Relaxed structures from a DFT study of interstitial C at the (111) twin boundary in MnP-type NiSi

They can include metastable forms and reference structures, such as a clean host or a free molecule. Learned potentials proposed many of the starting structures, and made any amorphous part.

A periodic cell (120 Ni and 120 Si atoms), relaxed in r2SCAN with the first 42 atoms held:
240
Lattice="10.3848 6.2326 0 -7.9396 6.2326 0 0 0 25.4229" pbc="T T T"
Ni 0.103 1.314 0
Ni -0.793 5.013 0
Ni 5.316 5.013 0
Ni -1.729 7.547 0
Ni 4.38 7.547 0
Ni 3.484 11.246 0
Si -4.029 7.242 1.133
Si 2.079 7.241 1.133
Si 8.188 7.241 1.133
Ni 2.18 2.553 1.3
Si -0.035 3.245 1.3
Si -2.482 4.264 1.333
Si 3.626 4.264 1.333
Ni 0.349 8.785 1.3
Ni 6.457 8.785 1.3
Si -1.867 9.478 1.3
Si 4.241 9.478 1.3
Si 1.794 10.497 1.333
Ni -4.705 5.041 1.553
Ni 1.403 5.041 1.553
Ni 7.512 5.041 1.553
Si -6.441 6.582 1.653
Si -0.333 6.581 1.653
Si 5.776 6.581 1.653
Si -6.441 6.582 23.769
Si -0.333 6.581 23.769
Si 5.776 6.581 23.769
Ni -4.705 5.041 23.87
Ni 1.403 5.041 23.87
Ni 7.512 5.041 23.87
Ni 2.18 2.553 24.123
Si -0.035 3.245 24.123
Si -2.482 4.264 24.09
Si 3.626 4.264 24.09
Ni 0.349 8.785 24.123
Ni 6.457 8.785 24.123
Si -1.867 9.478 24.123
Si 4.241 9.478 24.123
Si 1.794 10.497 24.09
Si -4.029 7.242 24.29
Si 2.079 7.241 24.29
Si 8.188 7.241 24.29
Ni -2.555 6.247 2.487
Ni 3.553 6.247 2.487
Ni 9.661 6.247 2.487
Ni -1.697 2.527 2.757
Ni -3.528 8.759 2.757
Ni 2.58 8.759 2.757
Si 2.137 2.176 3.503
Si 0.306 8.409 3.503
Si 6.414 8.409 3.503
Ni 0.425 3.695 3.673
Ni -1.407 9.928 3.673
Ni 4.701 9.928 3.673
Si -4.291 5.48 3.81
Si 1.818 5.48 3.81
Si 7.926 5.48 3.81
Si -1.826 4.498 3.888
Si 4.282 4.498 3.888
Si 2.451 10.73 3.888
Ni -6.522 6.243 4.001
Ni -0.414 6.242 4.001
Ni 5.694 6.242 4.001
Si -0.305 1.535 4.249
Si -2.136 7.768 4.249
Si 3.972 7.768 4.249
Ni -4.392 7.478 4.991
Ni 1.716 7.478 4.991
Ni 7.824 7.478 4.991
Ni -3.542 3.739 5.242
Ni 2.566 3.739 5.242
Ni 0.734 9.972 5.242
Si 0.307 3.433 5.959
Si -1.524 9.666 5.959
Si 4.584 9.666 5.959
Ni -1.401 4.963 6.174
Ni 4.708 4.963 6.174
Ni 2.876 11.196 6.174
Si -6.115 6.729 6.317
Si -0.007 6.729 6.317
Si 6.101 6.729 6.317
Si -3.656 5.73 6.395
Si 2.452 5.73 6.395
Si 8.56 5.73 6.395
Ni -0.431 1.264 6.537
Ni -2.262 7.496 6.538
Ni 3.846 7.496 6.537
Si -2.139 2.793 6.753
Si 3.97 2.793 6.753
Si 2.138 9.026 6.753
Ni 1.711 2.487 7.469
Ni -0.121 8.72 7.47
Ni 5.988 8.72 7.47
Ni -5.379 4.981 7.721
Ni 0.729 4.981 7.721
Ni 6.837 4.981 7.721
Si -1.527 4.692 8.462
Si 4.581 4.692 8.462
Si 2.75 10.925 8.462
Ni -3.249 6.217 8.71
Ni 2.859 6.217 8.71
Ni 8.967 6.217 8.71
Si -0.006 1.729 8.823
Si -1.838 7.961 8.823
Si 4.271 7.961 8.823
Si -5.481 6.979 8.904
Si 0.627 6.979 8.904
Si 6.736 6.979 8.903
Ni -2.257 2.531 9.039
Ni 3.851 2.531 9.039
Ni 2.02 8.764 9.039
Si -3.969 4.05 9.208
Si 2.139 4.051 9.208
Si 0.308 10.284 9.208
Ni -0.135 3.7 9.954
Ni 5.973 3.7 9.954
Ni 4.142 9.933 9.954
Ni -7.217 6.213 10.225
Ni -1.109 6.213 10.226
Ni 4.999 6.213 10.225
Si -3.332 5.879 11.057
Si 2.776 5.879 11.057
Si 8.884 5.879 11.057
Ni -5.069 7.419 11.163
Ni 1.04 7.419 11.163
Ni 7.148 7.419 11.162
Si 0.649 1.964 11.378
Si -1.797 2.982 11.411
Si 4.312 2.982 11.411
Ni -4.012 3.675 11.412
Ni 2.096 3.675 11.412
Si -1.182 8.197 11.378
Si 4.926 8.197 11.378
Si 2.481 9.214 11.411
Ni 0.265 9.908 11.412
Si -5.744 5.218 11.579
Si 0.365 5.218 11.579
Si 6.473 5.217 11.579
Ni -1.039 1.213 12.712
Ni -1.937 4.913 12.711
Ni 4.171 4.913 12.71
Ni -2.87 7.446 12.712
Ni 3.238 7.446 12.712
Ni 2.34 11.145 12.711
Si -5.744 5.217 13.844
Si 0.364 5.217 13.844
Si 6.473 5.217 13.844
Si 0.65 1.963 14.045
Si -1.797 2.982 14.012
Si 4.311 2.982 14.012
Ni -4.013 3.674 14.011
Ni 2.095 3.674 14.011
Si -1.181 8.195 14.044
Si 4.927 8.195 14.044
Si 2.48 9.214 14.012
Ni 0.264 9.907 14.011
Ni -5.068 7.418 14.26
Ni 1.04 7.418 14.26
Ni 7.148 7.418 14.261
Si -3.332 5.878 14.365
Si 2.776 5.878 14.365
Si 8.885 5.878 14.365
Ni -7.217 6.212 15.198
Ni -1.109 6.213 15.198
Ni 4.999 6.212 15.198
Ni -0.135 3.699 15.469
Ni 5.974 3.699 15.469
Ni 4.142 9.932 15.469
Si -3.969 4.05 16.214
Si 2.139 4.05 16.214
Si 0.308 10.283 16.214
Ni -2.257 2.531 16.383
Ni 3.851 2.531 16.382
Ni 2.02 8.764 16.382
Si -5.481 6.979 16.519
Si 0.627 6.979 16.519
Si 6.735 6.979 16.519
Si -0.006 1.728 16.6
Si -1.838 7.96 16.6
Si 4.27 7.961 16.6
Ni -3.25 6.216 16.713
Ni 2.858 6.216 16.713
Ni 8.966 6.216 16.713
Si -1.527 4.691 16.96
Si 4.581 4.691 16.96
Si 2.75 10.923 16.96
Ni -5.379 4.981 17.702
Ni 0.729 4.981 17.702
Ni 6.837 4.981 17.702
Ni 1.711 2.486 17.954
Ni -0.121 8.719 17.954
Ni 5.987 8.719 17.954
Si -2.138 2.793 18.67
Si 3.97 2.793 18.669
Si 2.138 9.025 18.669
Ni -0.431 1.263 18.886
Ni -2.263 7.496 18.886
Ni 3.845 7.496 18.886
Si -3.656 5.73 19.027
Si 2.452 5.729 19.027
Si 8.56 5.73 19.027
Si -6.115 6.729 19.106
Si -0.007 6.729 19.106
Si 6.101 6.729 19.106
Ni -1.401 4.963 19.248
Ni 4.708 4.963 19.248
Ni 2.876 11.195 19.248
Si 0.307 3.433 19.464
Si -1.525 9.665 19.464
Si 4.583 9.666 19.464
Ni -3.542 3.739 20.18
Ni 2.566 3.739 20.18
Ni 0.734 9.972 20.18
Ni -4.392 7.478 20.431
Ni 1.716 7.477 20.431
Ni 7.824 7.478 20.431
Si -0.305 1.535 21.174
Si -2.136 7.768 21.174
Si 3.972 7.768 21.174
Ni -6.522 6.242 21.421
Ni -0.413 6.242 21.421
Ni 5.695 6.242 21.421
Si -1.825 4.498 21.534
Si 4.283 4.498 21.534
Si 2.452 10.73 21.534
Si -4.29 5.479 21.613
Si 1.818 5.479 21.613
Si 7.926 5.479 21.613
Ni 0.425 3.695 21.752
Ni -1.407 9.927 21.752
Ni 4.702 9.927 21.752
Si 2.137 2.176 21.92
Si 0.305 8.408 21.92
Si 6.414 8.408 21.92
Ni -1.697 2.527 22.666
Ni -3.529 8.76 22.666
Ni 2.579 8.759 22.666
Ni -2.555 6.247 22.935
Ni 3.553 6.246 22.936
Ni 9.662 6.247 22.935

A slab (1 C, 120 Ni and 120 Si atoms), relaxed in r2SCAN with the first 42 atoms held:
241
Lattice="10.3848 6.2326 0 -7.9396 6.2326 0 0 0 37.08" pbc="T T F"
Si -6.46 6.604 17.323
Si -0.352 6.603 17.323
Si 5.756 6.603 17.323
Ni -4.723 5.061 17.432
Ni 1.385 5.062 17.432
Ni 7.494 5.061 17.432
Si -2.501 4.282 17.643
Si 3.607 4.282 17.643
Si 1.776 10.515 17.643
Ni 2.162 2.571 17.686
Si -0.055 3.265 17.675
Ni 0.33 8.804 17.686
Ni 6.438 8.804 17.686
Si -1.886 9.498 17.675
Si 4.222 9.498 17.675
Si -4.05 7.264 17.844
Si 2.059 7.263 17.844
Si 8.167 7.263 17.844
Ni 0.085 1.333 18.978
Ni -0.811 5.036 18.977
Ni 5.298 5.035 18.977
Ni -1.746 7.565 18.978
Ni 4.362 7.565 18.978
Ni 3.466 11.268 18.977
Si -4.04 7.27 20.108
Si 2.068 7.269 20.108
Si 8.176 7.269 20.108
Ni 2.168 2.575 20.275
Si -0.048 3.268 20.272
Si -2.494 4.283 20.309
Si 3.614 4.283 20.309
Ni 0.337 8.808 20.275
Ni 6.445 8.808 20.275
Si -1.879 9.5 20.272
Si 4.229 9.5 20.272
Si 1.783 10.516 20.309
Ni -4.713 5.064 20.511
Ni 1.395 5.064 20.511
Ni 7.504 5.064 20.511
Si -6.449 6.605 20.629
Si -0.341 6.605 20.629
Si 5.767 6.605 20.629
Ni -0.961 1 6.497
Ni -2.792 7.232 6.498
Ni 3.316 7.232 6.498
Ni -1.702 4.899 6.86
Ni 4.405 4.899 6.86
Ni 2.574 11.132 6.86
Si -5.632 5.254 7.185
Si 0.477 5.254 7.185
Si 6.584 5.254 7.184
Si 0.715 1.933 7.529
Si -1.793 2.802 7.472
Si 4.315 2.802 7.473
Si -1.116 8.166 7.529
Si 4.992 8.166 7.529
Si 2.484 9.035 7.473
Ni -3.953 3.649 7.609
Ni 2.155 3.649 7.609
Ni 0.324 9.882 7.609
Ni -5.075 7.37 7.868
Ni 1.033 7.37 7.868
Ni 7.141 7.37 7.868
Si -3.357 5.817 8.052
Si 2.751 5.817 8.052
Si 8.859 5.817 8.052
Ni -7.154 6.217 8.806
Ni -1.045 6.217 8.806
Ni 5.062 6.217 8.805
Ni -0.141 3.712 8.914
Ni 5.967 3.712 8.914
Ni 4.136 9.945 8.914
Si -4.02 4.027 9.793
Si 2.088 4.027 9.793
Si 0.257 10.26 9.793
Ni -2.258 2.537 9.916
Ni 3.85 2.536 9.916
Ni 2.019 8.769 9.916
Si 0.001 1.758 10.109
Si -5.479 6.99 10.11
Si 0.629 6.99 10.11
Si 6.737 6.989 10.109
Si -1.83 7.991 10.109
Si 4.278 7.99 10.109
Ni -3.239 6.22 10.315
Ni 2.869 6.22 10.315
Ni 8.977 6.22 10.314
Si -1.516 4.673 10.481
Si 4.592 4.673 10.48
Si 2.761 10.906 10.481
Ni -5.393 4.996 11.281
Ni 0.715 4.996 11.281
Ni 6.823 4.996 11.281
Ni 1.69 2.501 11.529
Ni -0.141 8.733 11.529
Ni 5.967 8.733 11.529
Si -2.16 2.815 12.206
Si 3.948 2.815 12.206
Si 2.116 9.047 12.207
Ni -0.445 1.293 12.439
Ni -2.277 7.525 12.439
Ni 3.832 7.525 12.439
Si -3.676 5.759 12.604
Si 2.432 5.759 12.604
Si 8.541 5.759 12.603
Si -6.138 6.748 12.669
Si -0.029 6.748 12.669
Si 6.079 6.748 12.669
Ni -1.429 4.984 12.791
Ni 4.679 4.984 12.79
Ni 2.848 11.216 12.791
Si 0.28 3.453 13.023
Si -1.551 9.686 13.023
Si 4.557 9.685 13.023
Ni -3.561 3.759 13.736
Ni 2.547 3.759 13.736
Ni 0.716 9.991 13.736
Ni -4.411 7.507 13.99
Ni 1.698 7.507 13.989
Ni 7.806 7.507 13.989
Si -0.323 1.557 14.73
Si -2.155 7.79 14.73
Si 3.954 7.79 14.73
Ni -6.544 6.264 14.981
Ni -0.437 6.265 14.98
Ni 5.672 6.264 14.98
Si -1.845 4.519 15.085
Si 4.263 4.519 15.084
Si 2.431 10.751 15.085
Si -4.31 5.504 15.171
Si 1.798 5.504 15.171
Si 7.906 5.504 15.17
Ni 0.403 3.722 15.306
Ni -1.428 9.954 15.307
Ni 4.68 9.954 15.307
Si 2.115 2.201 15.48
Si 0.285 8.434 15.48
Si 6.392 8.433 15.48
Ni -1.718 2.547 16.219
Ni -3.549 8.78 16.219
Ni 2.56 8.78 16.22
Ni -2.574 6.267 16.495
Ni 3.534 6.267 16.494
Ni 9.642 6.267 16.494
Ni -2.56 6.272 21.449
Ni 3.546 6.269 21.456
Ni 9.656 6.269 21.452
Ni -1.711 2.552 21.731
Ni -3.538 8.783 21.735
Ni 2.57 8.782 21.739
Si 2.13 2.205 22.476
Si 0.3 8.433 22.481
Si 6.402 8.43 22.475
Ni 0.417 3.725 22.634
Ni -1.413 9.953 22.639
Ni 4.695 9.95 22.634
Si -4.303 5.511 22.771
Si 1.811 5.506 22.778
Si 7.92 5.5 22.771
Si -1.836 4.526 22.859
Si 4.277 4.523 22.869
Si 2.447 10.755 22.872
Ni -6.535 6.269 22.974
Ni -0.423 6.266 22.977
Ni 5.684 6.264 22.977
Si -0.312 1.564 23.207
Si -2.143 7.792 23.221
Si 3.966 7.787 23.224
Ni -4.399 7.512 23.966
Ni 1.713 7.5 23.973
Ni 7.818 7.501 23.954
Ni -3.556 3.763 24.207
Ni 2.562 3.767 24.216
Ni 0.735 9.993 24.219
Si 0.295 3.45 24.916
Si -1.531 9.691 24.926
Si 4.569 9.67 24.92
Ni -1.413 4.989 25.148
Ni 4.697 4.99 25.17
Ni 2.858 11.216 25.176
Si -3.651 5.765 25.34
Si 8.558 5.759 25.348
Si -6.12 6.743 25.28
Si 6.105 6.737 25.292
Si -0.013 6.752 25.288
Si 2.446 5.753 25.371
Ni -0.421 1.287 25.49
Ni -2.259 7.531 25.516
Ni 3.85 7.517 25.524
Si -2.149 2.802 25.711
Si 3.965 2.827 25.733
Si 2.142 9.054 25.742
Ni 1.707 2.504 26.424
Ni 5.988 8.72 26.437
Ni -0.107 8.752 26.428
Ni -5.368 4.968 26.626
Ni 0.723 4.982 26.679
Ni 6.852 4.986 26.675
Si -1.57 4.688 27.416
Si 4.619 4.681 27.487
Si 2.799 10.958 27.515
Ni -3.238 6.229 27.645
Ni 8.999 6.227 27.63
Ni 2.884 6.218 27.663
Si 0.021 1.716 27.806
Si -5.474 6.959 27.806
Si 0.648 6.992 27.826
Si -1.783 7.968 27.83
Si 6.752 6.959 27.886
Si 4.315 7.951 27.851
Ni -2.26 2.512 27.986
Ni 3.911 2.513 27.989
Ni 2.05 8.75 28.025
Si 2.151 4.049 28.165
Si -3.998 4.05 28.155
Si 0.346 10.313 28.177
Ni -0.142 3.716 28.792
Ni 6.052 3.714 28.965
Ni 4.164 9.937 28.984
Ni -1.017 6.17 29.154
Ni 5.087 6.171 29.278
Ni -7.137 6.294 29.303
Si -3.131 5.764 29.997
Ni -4.916 7.325 30.015
Si 9.076 5.919 30.06
Si 2.944 6.003 30.106
Ni 1.051 7.228 30.141
Ni 7.21 7.385 30.133
Si 1.046 2.187 30.243
Ni 2.836 3.712 30.235
Ni -4.001 3.617 30.336
Ni 0.465 9.819 30.325
Si -1.9 2.989 30.392
Si -1.032 8.138 30.355
Si 4.904 8.162 30.416
Si 2.541 8.889 30.406
Si 0.689 4.986 30.483
Si -3.27 8.676 30.484
Si -5.508 5.249 30.599
Si 6.828 5.202 30.604
C -0.184 3.384 30.911

A slab (1 C, 120 Ni and 120 Si atoms), relaxed in r2SCAN with the first 42 atoms held:
241
Lattice="10.3848 6.2326 0 -7.9396 6.2326 0 0 0 37.08" pbc="T T F"
Si -6.46 6.604 17.323
Si -0.352 6.603 17.323
Si 5.756 6.603 17.323
Ni -4.723 5.061 17.432
Ni 1.385 5.062 17.432
Ni 7.494 5.061 17.432
Si -2.501 4.282 17.643
Si 3.607 4.282 17.643
Si 1.776 10.515 17.643
Ni 2.162 2.571 17.686
Si -0.055 3.265 17.675
Ni 0.33 8.804 17.686
Ni 6.438 8.804 17.686
Si -1.886 9.498 17.675
Si 4.222 9.498 17.675
Si -4.05 7.264 17.844
Si 2.059 7.263 17.844
Si 8.167 7.263 17.844
Ni 0.085 1.333 18.978
Ni -0.811 5.036 18.977
Ni 5.298 5.035 18.977
Ni -1.746 7.565 18.978
Ni 4.362 7.565 18.978
Ni 3.466 11.268 18.977
Si -4.04 7.27 20.108
Si 2.068 7.269 20.108
Si 8.176 7.269 20.108
Ni 2.168 2.575 20.275
Si -0.048 3.268 20.272
Si -2.494 4.283 20.309
Si 3.614 4.283 20.309
Ni 0.337 8.808 20.275
Ni 6.445 8.808 20.275
Si -1.879 9.5 20.272
Si 4.229 9.5 20.272
Si 1.783 10.516 20.309
Ni -4.713 5.064 20.511
Ni 1.395 5.064 20.511
Ni 7.504 5.064 20.511
Si -6.449 6.605 20.629
Si -0.341 6.605 20.629
Si 5.767 6.605 20.629
Ni -0.961 1 6.497
Ni -2.792 7.233 6.498
Ni 3.316 7.233 6.497
Ni -1.703 4.9 6.86
Ni 4.406 4.9 6.86
Ni 2.574 11.132 6.86
Si -5.632 5.254 7.185
Si 0.476 5.254 7.185
Si 6.585 5.254 7.184
Si 0.715 1.933 7.529
Si -1.793 2.803 7.473
Si 4.315 2.803 7.473
Si -1.116 8.166 7.529
Si 4.992 8.166 7.529
Si 2.484 9.036 7.473
Ni -3.953 3.65 7.609
Ni 2.155 3.65 7.609
Ni 0.324 9.882 7.609
Ni -5.075 7.37 7.868
Ni 1.033 7.37 7.869
Ni 7.141 7.37 7.868
Si -3.357 5.818 8.052
Si 2.751 5.818 8.052
Si 8.859 5.818 8.052
Ni -7.154 6.217 8.806
Ni -1.046 6.218 8.806
Ni 5.063 6.217 8.806
Ni -0.141 3.713 8.914
Ni 5.967 3.713 8.914
Ni 4.136 9.945 8.914
Si -4.02 4.027 9.793
Si 2.089 4.027 9.793
Si 0.257 10.26 9.793
Ni -2.258 2.537 9.916
Ni 3.851 2.537 9.916
Ni 2.019 8.77 9.916
Si 0.001 1.758 10.109
Si -5.479 6.99 10.11
Si 0.629 6.99 10.11
Si 6.737 6.99 10.11
Si -1.83 7.991 10.109
Si 4.278 7.991 10.109
Ni -3.239 6.22 10.315
Ni 2.869 6.22 10.314
Ni 8.977 6.22 10.315
Si -1.516 4.673 10.481
Si 4.592 4.673 10.481
Si 2.761 10.906 10.481
Ni -5.393 4.996 11.281
Ni 0.715 4.996 11.281
Ni 6.824 4.996 11.281
Ni 1.69 2.501 11.529
Ni -0.141 8.734 11.529
Ni 5.967 8.734 11.529
Si -2.16 2.815 12.207
Si 3.948 2.815 12.207
Si 2.117 9.048 12.207
Ni -0.445 1.293 12.439
Ni -2.276 7.526 12.439
Ni 3.832 7.525 12.439
Si -3.676 5.759 12.604
Si 2.433 5.759 12.603
Si 8.541 5.759 12.604
Si -6.137 6.748 12.669
Si -0.029 6.748 12.669
Si 6.079 6.748 12.669
Ni -1.428 4.984 12.79
Ni 4.68 4.984 12.791
Ni 2.848 11.217 12.79
Si 0.28 3.453 13.023
Si -1.551 9.686 13.023
Si 4.557 9.686 13.023
Ni -3.561 3.759 13.736
Ni 2.548 3.759 13.736
Ni 0.716 9.992 13.737
Ni -4.41 7.508 13.99
Ni 1.698 7.507 13.99
Ni 7.806 7.508 13.989
Si -0.323 1.557 14.73
Si -2.154 7.791 14.73
Si 3.954 7.79 14.73
Ni -6.544 6.265 14.98
Ni -0.437 6.265 14.98
Ni 5.672 6.264 14.98
Si -1.845 4.518 15.084
Si 4.263 4.519 15.084
Si 2.432 10.751 15.085
Si -4.31 5.504 15.171
Si 1.798 5.504 15.171
Si 7.907 5.505 15.171
Ni 0.403 3.722 15.307
Ni -1.428 9.955 15.307
Ni 4.68 9.954 15.307
Si 2.116 2.202 15.48
Si 0.284 8.434 15.48
Si 6.393 8.434 15.479
Ni -1.718 2.547 16.219
Ni -3.548 8.78 16.22
Ni 2.56 8.78 16.219
Ni -2.574 6.267 16.494
Ni 3.535 6.267 16.495
Ni 9.643 6.267 16.495
Ni 3.552 6.273 21.444
Ni -2.567 6.268 21.467
Ni 9.652 6.269 21.453
Ni -1.709 2.553 21.734
Ni -3.534 8.783 21.741
Ni 2.569 8.781 21.731
Si 2.127 2.191 22.469
Si 0.294 8.432 22.478
Si 6.406 8.438 22.482
Ni 0.419 3.72 22.618
Ni -1.414 9.953 22.649
Ni 4.689 9.952 22.642
Si -4.299 5.495 22.781
Si 1.811 5.505 22.765
Si 7.914 5.508 22.779
Si -1.834 4.52 22.888
Si 4.282 4.532 22.863
Si 2.433 10.751 22.857
Ni -6.534 6.26 22.965
Ni -0.425 6.263 22.979
Ni 5.683 6.273 22.984
Si -0.312 1.562 23.212
Si -2.138 7.791 23.237
Si 3.959 7.789 23.22
Ni -4.391 7.495 23.952
Ni 1.7 7.496 23.964
Ni 7.822 7.506 23.963
Ni -3.56 3.768 24.228
Ni 2.559 3.764 24.179
Ni 0.713 9.996 24.214
Si 0.283 3.477 24.898
Si -1.53 9.693 24.948
Si 4.573 9.681 24.936
Ni 2.856 11.206 25.133
Ni -1.429 4.988 25.207
Ni 4.701 5.011 25.166
Si -6.133 6.736 25.249
Si 2.438 5.744 25.34
Si -0.026 6.741 25.297
Si 6.112 6.756 25.302
Si -3.666 5.755 25.404
Si 8.575 5.764 25.38
Ni -0.437 1.313 25.5
Ni -2.27 7.523 25.539
Ni 3.843 7.517 25.51
Si -2.157 2.826 25.727
Si 3.975 2.842 25.684
Si 2.121 9.037 25.707
Ni 1.712 2.534 26.366
Ni -0.128 8.713 26.45
Ni 5.967 8.733 26.451
Ni -5.377 4.97 26.699
Ni 0.724 4.969 26.677
Ni 6.872 4.994 26.689
Si 2.718 10.861 27.412
Si 4.625 4.684 27.467
Si -1.5 4.65 27.568
Ni 2.894 6.19 27.608
Ni -3.248 6.2 27.741
Ni 8.958 6.208 27.719
Si -5.451 7.031 27.675
Si 0.029 1.775 27.803
Si 4.298 7.956 27.849
Ni 3.918 2.53 27.941
Si 0.632 6.919 27.897
Si 6.723 6.97 27.881
Si -1.78 7.933 27.866
Ni -2.211 2.473 27.965
Ni 2.023 8.701 27.97
Si 2.136 4.031 28.166
Si 0.339 10.269 28.199
Si -3.984 3.986 28.256
Ni 6.038 3.725 28.946
Ni -7.1 6.191 28.909
Ni 4.117 9.938 28.979
Ni -0.17 3.601 29.216
Ni -1.081 6.159 29.294
Ni 5.037 6.182 29.265
Ni -4.913 7.316 29.843
Si 2.879 5.844 29.985
Si -3.241 5.782 30.08
Ni 1.009 7.331 30.124
Ni 7.162 7.372 30.101
Si 9.059 5.815 30.239
Si 4.374 2.778 30.314
Si -2.103 3.081 30.265
Ni 2.22 3.574 30.333
Si 2.462 9.008 30.341
Si 0.873 1.775 30.397
Si -1.221 8.184 30.415
Si 4.815 8.168 30.395
Ni 0.344 9.832 30.363
Ni -4.216 3.736 30.484
Si 6.704 5.221 30.611
Si 0.627 5.198 30.675
Si -5.958 5.416 30.69
C -7.64 6.331 30.95
